Relaxed structures: P63/mmc MnBi(10-11) on I4/mmm Ba2ZnN2(101)

1 cell of MnBi(10-11) on 1 of Ba2ZnN2(101), with [1-210] along [010]; the film is strained by −3.1% and −3.8% in the plane and +3.8% along its normal. The learned potential PET-MAD placed the film on the substrate, for up to three pairs of terminations. DFT then relaxed up to 6 Å on each side of the interface, with the rest of the substrate held and the rest of the film rigid, and the same atoms of each slab alone.

The interface (12 Ba, 8 Bi, 8 Mn, 12 N and 6 Zn atoms), relaxed in r2SCAN+rVV10:
46
Lattice="4.1458 0 0 -2.0729 6.7816 0 0 0 50.4" pbc="T T F"
Ba 0.001 2.487 7.571
N 0.001 4.718 8.732
Zn 0 6.517 8.753
N 2.072 1.563 9.037
Ba 2.073 3.998 10.258
Ba 0 0.941 11.405
N -0.005 3.298 12.335
Zn 0 5.069 12.78
N 2.073 0.024 13.338
Ba 2.073 2.525 14.141
Ba 2.073 6.345 15.367
N 0 2.065 16.17
Zn 0 3.802 16.728
N 0 5.539 17.285
Ba 2.073 1.258 18.088
Ba 2.073 5.078 19.315
N 0 0.797 20.118
Zn 0 2.534 20.675
N 0 4.271 21.233
Ba 0 6.773 22.036
Ba 2.073 3.811 23.262
N 2.073 6.312 24.065
Zn 0 1.267 24.623
N 0 2.987 25.215
Ba -0.003 5.513 25.909
Ba 2.069 2.521 27.238
N 2.064 5.082 27.998
Zn -0.005 0.042 28.53
N -0.003 1.799 29.079
Ba -0.008 4.457 29.75
Mn -0.016 1.294 30.95
Bi 2.053 5.678 32.499
Bi 2.06 1.959 32.858
Mn -0.016 3.826 33.073
Mn -0.017 6.312 34.415
Bi -0.024 3.828 35.834
Mn 2.053 1.938 35.896
Bi -0.016 0.083 36.358
Mn 2.051 4.344 37.634
Bi 2.051 1.867 38.998
Mn 4.123 0.016 39.271
Bi -0.022 4.946 39.544
Mn -0.022 2.47 40.908
Bi 2.051 6.775 42.272
Mn -0.022 4.923 42.545
Bi 2.051 3.072 42.818

The slab of I4/mmm Ba2ZnN2(101) alone (12 Ba, 12 N and 6 Zn atoms), relaxed in r2SCAN+rVV10:
30
Lattice="4.1458 0 0 -2.0729 6.7816 0 0 0 35.84" pbc="T T F"
Ba 0.001 2.487 6.787
N 0.001 4.718 7.948
Zn 0 6.517 7.969
N 2.072 1.563 8.252
Ba 2.073 3.998 9.474
Ba 0 0.941 10.621
N -0.005 3.298 11.552
Zn 0 5.069 11.996
N 2.073 0.024 12.554
Ba 2.073 2.525 13.357
Ba 2.073 6.345 14.583
N 0 2.065 15.386
Zn 0 3.802 15.944
N 0 5.539 16.501
Ba 2.073 1.258 17.304
Ba 2.073 5.078 18.531
N 0 0.797 19.334
Zn 0 2.534 19.891
N 0 4.271 20.449
Ba 0 6.773 21.252
Ba 2.073 3.811 22.478
N 2.073 6.312 23.281
Zn 0 1.267 23.838
N -0.001 3.029 24.298
Ba 0.002 5.427 25.219
Ba 2.072 2.352 26.367
N 2.071 4.785 27.573
N -0.001 1.636 27.924
Zn 2.072 6.617 27.881
Ba 0 3.898 29.032

The strained slab of P63/mmc MnBi(10-11) alone (8 Bi and 8 Mn atoms), relaxed in r2SCAN+rVV10:
16
Lattice="4.1458 0 0 -2.0729 6.7816 0 0 0 25.6" pbc="T T F"
Mn -0.019 1.394 7.218
Bi 2.054 5.631 8.174
Mn -0.017 3.903 8.772
Bi 2.057 2.034 8.939
Mn -0.014 6.293 10.192
Bi -0.022 3.839 11.642
Mn 2.055 1.942 11.874
Bi -0.013 0.079 12.161
Mn 2.054 4.389 13.482
Bi 2.054 1.913 14.846
Mn -0.019 0.061 15.119
Bi -0.019 4.991 15.392
Mn -0.019 2.515 16.756
Bi 4.127 0.038 18.12
Mn -0.019 4.968 18.392
Bi 2.054 3.117 18.665

The strained slab of P63/mmc MnBi(10-11) alone (8 Bi and 8 Mn atoms), relaxed in r2SCAN+rVV10:
16
Lattice="4.1458 0 0 -2.0729 6.7816 0 0 0 25.6" pbc="T T F"
Bi 2.107 0.538 6.972
Mn 0.03 2.408 7.407
Bi 2.1 4.217 7.528
Mn 2.102 6.683 8.844
Bi 0.036 2.37 10.251
Mn 2.106 4.238 10.456
Bi 0.032 6.102 10.79
Mn 2.104 1.8 12.118
Bi 2.104 4.276 13.482
Mn 0.032 6.128 13.755
Bi 0.032 1.198 14.028
Mn 0.032 3.674 15.392
Bi 0.032 6.15 16.756
Mn 0.032 1.22 17.028
Bi 2.105 3.072 17.301
Mn 2.104 5.548 18.665
